Relaxed structures from a DFT study of N(CH3)3 adsorbed on Al/Rh-terminated RhAl(110)

They can include metastable forms and reference structures, such as a clean host or a free molecule. Learned potentials proposed many of the starting structures, and made any amorphous part.

A slab (Al32C3H9NRh32), relaxed in rev-vdW-DF2 with the first 32 atoms held:
77
Lattice="10.3569 0 0 -3.4523 9.7646 0 0 0 22.5" pbc="T T F"
Rh 0.863 1.221 6
Al 3.452 1.221 6
Rh 6.042 1.221 6
Al 8.631 1.221 6
Al 0 3.662 6
Rh 2.589 3.662 6
Al 5.178 3.662 6
Rh 7.768 3.662 6
Rh -0.863 6.103 6
Al 1.726 6.103 6
Rh 4.315 6.103 6
Al 6.905 6.103 6
Al -1.726 8.544 6
Rh 0.863 8.544 6
Al 3.452 8.544 6
Rh 6.042 8.544 6
Al 0 0 8.114
Rh 2.589 0 8.114
Al 5.178 0 8.114
Rh 7.768 0 8.114
Rh -0.863 2.441 8.114
Al 1.726 2.441 8.114
Rh 4.315 2.441 8.114
Al 6.905 2.441 8.114
Al -1.726 4.882 8.114
Rh 0.863 4.882 8.114
Al 3.452 4.882 8.114
Rh 6.042 4.882 8.114
Rh -2.589 7.324 8.114
Al 0 7.324 8.114
Rh 2.589 7.324 8.114
Al 5.179 7.324 8.114
Rh 0.865 1.223 10.187
Al 3.452 1.221 10.247
Rh 6.04 1.222 10.181
Al 8.632 1.22 10.244
Rh 2.587 3.659 10.187
Al 5.177 3.663 10.243
Rh 7.77 3.659 10.182
Rh -0.86 6.101 10.182
Al 1.727 6.101 10.244
Rh 4.319 6.107 10.191
Al -1.728 8.544 10.243
Rh 0.861 8.545 10.182
Rh 6.038 8.54 10.191
Al 0 3.662 10.251
Al 6.899 6.108 10.251
Al 3.459 8.539 10.253
Rh 6.04 4.89 12.245
Rh 2.593 7.318 12.246
Rh 7.76 7.322 12.245
Rh 4.321 9.762 12.246
Rh 4.317 2.442 12.253
Rh 9.491 2.441 12.257
Rh 0.862 4.885 12.257
Rh -0.864 9.763 12.252
Al 5.179 0 12.406
Al 1.725 2.441 12.444
Al 6.904 2.442 12.429
Al -1.727 4.883 12.422
Al 3.454 4.888 12.401
Al -0.002 7.323 12.43
Al 6.899 9.762 12.4
Al 5.176 7.325 12.806
N 5.172 7.324 15.009
H 5.915 5.341 15.102
H 7.288 7.399 15.107
H 3.083 7.646 15.131
H 4.073 9.129 15.137
H 4.138 5.485 15.204
H 6.473 8.986 15.202
C 5.088 5.936 15.518
C 6.42 7.936 15.519
C 4.012 8.097 15.512
H 5.143 5.936 16.622
H 6.439 7.889 16.623
H 4.007 8.096 16.617

A slab (Al32C3H9NRh32), relaxed in rev-vdW-DF2 with the first 32 atoms held:
77
Lattice="10.3569 0 0 -3.4523 9.7646 0 0 0 22.5" pbc="T T F"
Rh 0.863 1.221 6
Al 3.452 1.221 6
Rh 6.042 1.221 6
Al 8.631 1.221 6
Al 0 3.662 6
Rh 2.589 3.662 6
Al 5.178 3.662 6
Rh 7.768 3.662 6
Rh -0.863 6.103 6
Al 1.726 6.103 6
Rh 4.315 6.103 6
Al 6.905 6.103 6
Al -1.726 8.544 6
Rh 0.863 8.544 6
Al 3.452 8.544 6
Rh 6.042 8.544 6
Al 0 0 8.114
Rh 2.589 0 8.114
Al 5.178 0 8.114
Rh 7.768 0 8.114
Rh -0.863 2.441 8.114
Al 1.726 2.441 8.114
Rh 4.315 2.441 8.114
Al 6.905 2.441 8.114
Al -1.726 4.882 8.114
Rh 0.863 4.882 8.114
Al 3.452 4.882 8.114
Rh 6.042 4.882 8.114
Rh -2.589 7.324 8.114
Al 0 7.324 8.114
Rh 2.589 7.324 8.114
Al 5.179 7.324 8.114
Rh 0.86 1.22 10.181
Al 3.454 1.22 10.245
Rh 6.039 1.223 10.182
Al 8.627 1.214 10.248
Rh 2.559 3.683 10.202
Al 5.179 3.661 10.245
Rh 7.769 3.659 10.181
Rh -0.834 6.082 10.198
Rh 4.314 6.106 10.181
Al 6.904 6.106 10.246
Al -1.729 8.544 10.246
Rh 0.866 8.543 10.182
Rh 6.044 8.542 10.184
Al 3.458 8.551 10.247
Al 0.002 3.665 10.287
Al 1.724 6.1 10.286
Rh 4.306 2.448 12.244
Rh -2.581 7.319 12.248
Rh 2.589 0 12.254
Rh 7.768 0.002 12.259
Rh 9.475 2.417 12.258
Rh 6.042 4.882 12.254
Rh 2.608 7.349 12.257
Al 5.185 0.021 12.447
Al 1.722 2.412 12.366
Al 6.888 2.429 12.45
Rh 0.864 4.884 12.437
Al 3.479 4.894 12.367
Al 8.604 4.878 12.362
Al -0.007 7.349 12.364
Al 5.196 7.338 12.453
Al 6.898 9.746 12.456
N 0.871 4.888 14.848
H -0.659 3.428 15.013
H 2.084 6.628 14.973
H 1.724 2.955 15.077
H 2.905 4.294 15.056
H -1.228 5.126 15.067
H 0.325 6.928 15.081
C 1.908 3.989 15.401
C -0.433 4.437 15.387
C 1.136 6.247 15.378
H 1.885 4.024 16.508
H -0.401 4.425 16.495
H 1.186 6.218 16.484

A slab (Al32C3H9NRh32), relaxed in rev-vdW-DF2 with the first 32 atoms held:
77
Lattice="10.3569 0 0 -3.4523 9.7646 0 0 0 22.5" pbc="T T F"
Rh 0.863 1.221 6
Al 3.452 1.221 6
Rh 6.042 1.221 6
Al 8.631 1.221 6
Al 0 3.662 6
Rh 2.589 3.662 6
Al 5.178 3.662 6
Rh 7.768 3.662 6
Rh -0.863 6.103 6
Al 1.726 6.103 6
Rh 4.315 6.103 6
Al 6.905 6.103 6
Al -1.726 8.544 6
Rh 0.863 8.544 6
Al 3.452 8.544 6
Rh 6.042 8.544 6
Al 0 0 8.114
Rh 2.589 0 8.114
Al 5.178 0 8.114
Rh 7.768 0 8.114
Rh -0.863 2.441 8.114
Al 1.726 2.441 8.114
Rh 4.315 2.441 8.114
Al 6.905 2.441 8.114
Al -1.726 4.882 8.114
Rh 0.863 4.882 8.114
Al 3.452 4.882 8.114
Rh 6.042 4.882 8.114
Rh -2.589 7.324 8.114
Al 0 7.324 8.114
Rh 2.589 7.324 8.114
Al 5.179 7.324 8.114
Rh 0.861 1.223 10.182
Al 3.454 1.22 10.244
Rh 6.043 1.224 10.187
Al 8.63 1.221 10.247
Al -0.001 3.664 10.243
Rh 2.592 3.659 10.182
Rh 7.766 3.66 10.187
Rh -0.86 6.108 10.191
Rh 4.319 6.102 10.183
Al 6.906 6.102 10.244
Rh 0.86 8.54 10.192
Al 3.45 8.544 10.243
Rh 6.039 8.546 10.182
Al 5.178 3.662 10.251
Al 1.72 6.107 10.251
Al -1.719 8.539 10.253
Rh 0.861 4.891 12.245
Rh -2.585 7.319 12.247
Rh 2.582 7.322 12.245
Rh -0.857 9.763 12.247
Rh 7.767 -0.001 12.252
Rh -0.862 2.442 12.253
Rh 4.313 2.441 12.256
Rh 6.04 4.885 12.257
Al -0.001 0 12.407
Al 1.726 2.443 12.429
Al 6.904 2.442 12.444
Al -1.725 4.889 12.4
Al 3.451 4.883 12.422
Al 5.178 7.324 12.43
Al 1.72 9.762 12.401
Al -0.003 7.326 12.806
N -0.001 7.328 15.009
H 0.624 5.304 15.1
H 2.117 7.28 15.095
H -2.067 7.767 15.149
H -0.996 9.192 15.134
H -1.142 5.553 15.206
H 1.396 8.911 15.203
C -0.165 5.947 15.518
C 1.283 7.863 15.515
C -1.111 8.167 15.516
H -0.108 5.944 16.621
H 1.306 7.809 16.619
H -1.105 8.174 16.622

A slab (Al32C3H9NRh32), relaxed in rev-vdW-DF2 with the first 32 atoms held:
77
Lattice="10.3569 0 0 -3.4523 9.7646 0 0 0 22.5" pbc="T T F"
Rh 0.863 1.221 6
Al 3.452 1.221 6
Rh 6.042 1.221 6
Al 8.631 1.221 6
Al 0 3.662 6
Rh 2.589 3.662 6
Al 5.178 3.662 6
Rh 7.768 3.662 6
Rh -0.863 6.103 6
Al 1.726 6.103 6
Rh 4.315 6.103 6
Al 6.905 6.103 6
Al -1.726 8.544 6
Rh 0.863 8.544 6
Al 3.452 8.544 6
Rh 6.042 8.544 6
Al 0 0 8.114
Rh 2.589 0 8.114
Al 5.178 0 8.114
Rh 7.768 0 8.114
Rh -0.863 2.441 8.114
Al 1.726 2.441 8.114
Rh 4.315 2.441 8.114
Al 6.905 2.441 8.114
Al -1.726 4.882 8.114
Rh 0.863 4.882 8.114
Al 3.452 4.882 8.114
Rh 6.042 4.882 8.114
Rh -2.589 7.324 8.114
Al 0 7.324 8.114
Rh 2.589 7.324 8.114
Al 5.179 7.324 8.114
Rh 0.86 1.216 10.191
Al 3.451 1.221 10.243
Rh 6.04 1.222 10.182
Al 0.001 3.661 10.244
Rh 2.591 3.665 10.187
Al 5.178 3.662 10.247
Rh 7.765 3.664 10.181
Rh -0.861 6.1 10.182
Rh 4.313 6.101 10.187
Al 6.903 6.105 10.243
Rh 0.867 8.543 10.182
Al 3.454 8.543 10.244
Rh 6.045 8.549 10.192
Al 8.638 1.216 10.253
Al 1.726 6.103 10.251
Al -1.732 8.549 10.25
Rh 2.582 -0.001 12.245
Rh -0.857 2.44 12.246
Rh -2.59 7.331 12.245
Rh 4.319 9.76 12.246
Rh 4.315 2.44 12.252
Rh 0.86 4.883 12.256
Rh 6.042 4.883 12.252
Rh 2.588 7.326 12.257
Al 5.177 0 12.429
Al 1.721 2.439 12.4
Al 6.905 2.442 12.407
Al -1.726 4.883 12.43
Al 3.451 4.883 12.444
Al -0.001 7.325 12.421
Al 5.179 7.33 12.401
Al -0.002 0.005 12.803
N -0.001 0.001 15.005
H 2.114 0.121 15.097
H 8.262 0.283 15.129
H 9.224 1.783 15.147
H -2.669 7.798 15.087
H 1.264 1.69 15.199
H 5.909 7.904 15.2
C 1.236 0.637 15.513
C 9.182 0.747 15.514
C 6.852 8.375 15.509
H 1.259 0.588 16.617
H 9.176 0.737 16.619
H 6.913 8.371 16.613

A slab (Al32C3H9NRh32), relaxed in rev-vdW-DF2 with the first 32 atoms held:
77
Lattice="10.3569 0 0 -3.4523 9.7646 0 0 0 22.5" pbc="T T F"
Rh 0.863 1.221 6
Al 3.452 1.221 6
Rh 6.042 1.221 6
Al 8.631 1.221 6
Al 0 3.662 6
Rh 2.589 3.662 6
Al 5.178 3.662 6
Rh 7.768 3.662 6
Rh -0.863 6.103 6
Al 1.726 6.103 6
Rh 4.315 6.103 6
Al 6.905 6.103 6
Al -1.726 8.544 6
Rh 0.863 8.544 6
Al 3.452 8.544 6
Rh 6.042 8.544 6
Al 0 0 8.114
Rh 2.589 0 8.114
Al 5.178 0 8.114
Rh 7.768 0 8.114
Rh -0.863 2.441 8.114
Al 1.726 2.441 8.114
Rh 4.315 2.441 8.114
Al 6.905 2.441 8.114
Al -1.726 4.882 8.114
Rh 0.863 4.882 8.114
Al 3.452 4.882 8.114
Rh 6.042 4.882 8.114
Rh -2.589 7.324 8.114
Al 0 7.324 8.114
Rh 2.589 7.324 8.114
Al 5.179 7.324 8.114
Rh 0.86 1.22 10.181
Al 3.454 1.22 10.245
Rh 6.039 1.222 10.182
Al 8.626 1.214 10.247
Rh 2.56 3.683 10.202
Al 5.179 3.661 10.245
Rh 7.769 3.659 10.182
Rh -0.834 6.082 10.198
Rh 4.315 6.106 10.181
Al 6.904 6.105 10.246
Al -1.729 8.544 10.246
Rh 0.866 8.544 10.181
Rh 6.044 8.542 10.184
Al 3.457 8.55 10.248
Al 0.002 3.665 10.287
Al 1.724 6.1 10.287
Rh 4.306 2.448 12.244
Rh -2.582 7.318 12.248
Rh 2.589 0 12.254
Rh 7.767 0 12.259
Rh 9.476 2.416 12.258
Rh 6.042 4.883 12.254
Rh 2.606 7.349 12.258
Al 5.184 0.02 12.449
Al 1.723 2.411 12.367
Al 6.887 2.429 12.448
Rh 0.863 4.882 12.437
Al 3.479 4.896 12.366
Al 8.605 4.88 12.364
Al -0.006 7.349 12.363
Al 5.194 7.337 12.455
Al 6.897 9.745 12.454
N 0.868 4.876 14.849
H -0.474 3.236 14.986
H 1.856 6.749 14.997
H 1.981 3.075 15.062
H 2.961 4.567 15.069
H -1.243 4.848 15.078
H 0.069 6.83 15.074
C 2.014 4.119 15.4
C -0.368 4.256 15.382
C 0.953 6.255 15.384
H 1.978 4.138 16.507
H -0.328 4.225 16.488
H 0.988 6.229 16.491
